Relaxed crystal structures

CuTe2 (P-3m1), relaxed in r2SCAN+D4:
{"group": "P-3m1", "cell": {"a": 3.98, "c": 5.09}, "sites": [["Cu", "1a", 0, 0, 0], ["Te", "2d", "1/3", "2/3", 0.2734]]}

CuTe2 (R-3m), relaxed in r2SCAN+D4:
{"group": "R-3m", "cell": {"a": 4.248, "c": 29.305}, "sites": [["Cu", "6c", 0, 0, 0.3057], ["Te", "6c", 0, 0, 0.3937], ["Te", "6c", 0, 0, 0.1374]]}

CuTe (P-3m1), relaxed in r2SCAN+D4:
{"group": "P-3m1", "cell": {"a": 3.886, "c": 7.213}, "sites": [["Cu", "2d", "1/3", "2/3", 0.9083], ["Te", "2d", "1/3", "2/3", 0.2664]]}

GeTe2 (P3m1), relaxed in r2SCAN+D4:
{"group": "P3m1", "cell": {"a": 4.191, "c": 17.597}, "sites": [["Te", "1a", 0, 0, 0], ["Te", "1b", "1/3", "2/3", 0.1045], ["Te", "1c", "2/3", "1/3", 0.2106], ["Ge", "1a", 0, 0, 0.3334], ["Te", "1b", "1/3", "2/3", 0.4165], ["Ge", "1c", "2/3", "1/3", 0.5448], ["Te", "1a", 0, 0, 0.6259], ["Ge", "1b", "1/3", "2/3", 0.7557], ["Te", "1c", "2/3", "1/3", 0.836]]}

GeTe2 (P21/c), relaxed in r2SCAN+D4:
{"group": "P2_1/c", "cell": {"a": 6.575, "b": 9.456, "c": 6.724, "beta": 97.67}, "sites": [["Ge", "4e", 0.124, 0.1356, 0.1268], ["Te", "4e", 0.2574, 0.1268, 0.5065], ["Te", "4e", 0.7334, 0.1032, 0.9959]]}

GeTe2 (P21/c), relaxed in r2SCAN+rVV10:
{"group": "P2_1/c", "cell": {"a": 6.527, "b": 9.385, "c": 6.692, "beta": 97.49}, "sites": [["Ge", "4e", 0.1248, 0.1354, 0.1295], ["Te", "4e", 0.2589, 0.1243, 0.5107], ["Te", "4e", 0.7314, 0.1048, 0.9963]]}

AsTe2 (C2/m), relaxed in r2SCAN+D4:
{"group": "C2/m", "cell": {"a": 15.399, "b": 4.103, "c": 6.87, "beta": 122.62}, "sites": [["As", "4i", 0.729, 0, 0.2098], ["Te", "4i", 0.0928, 0, 0.2128], ["Te", "4i", 0.3698, 0, 0.2395]]}

CuTe2 (Pa-3), relaxed in r2SCAN+D4:
{"group": "Pa-3", "cell": {"a": 6.597}, "sites": [["Cu", "4a", 0, 0, 0], ["Te", "8c", 0.3785, 0.3785, 0.3785]]}

GeTe2 (P42/nmc), relaxed in r2SCAN+D4:
{"group": "P4_2/nmc", "origin": 1, "cell": {"a": 8.212, "c": 11.749}, "sites": [["Ge", "8g", 0, 0.2477, 0.1207], ["Te", "4c", 0, 0, 0.2619], ["Te", "4d", 0, 0.5, 0.2569], ["Te", "8f", 0.265, 0.265, 0]]}

GeTe2 (P42/nmc), no spin, relaxed in r2SCAN+D4:
{"group": "P4_2/nmc", "origin": 2, "cell": {"a": 8.212, "c": 11.749}, "sites": [["Ge", "8g", 0.25, 0.5023, 0.1293], ["Te", "4c", 0.75, 0.25, 0.0119], ["Te", "4d", 0.25, 0.25, 0.4931], ["Te", "8f", 0.515, 0.485, 0.25]]}

GeTe2 (P21/c), relaxed in r2SCAN+D4:
{"group": "P2_1/c", "cell": {"a": 6.523, "b": 19.097, "c": 6.741, "beta": 96.13}, "sites": [["Ge", "4e", 0.1233, 0.0665, 0.1234], ["Ge", "4e", 0.3596, 0.1999, 0.3862], ["Te", "4e", 0.9818, 0.9502, 0.2577], ["Te", "4e", 0.9724, 0.183, 0.2525], ["Te", "4e", 0.5129, 0.0849, 0.25], ["Te", "4e", 0.4818, 0.1804, 0.7605]]}
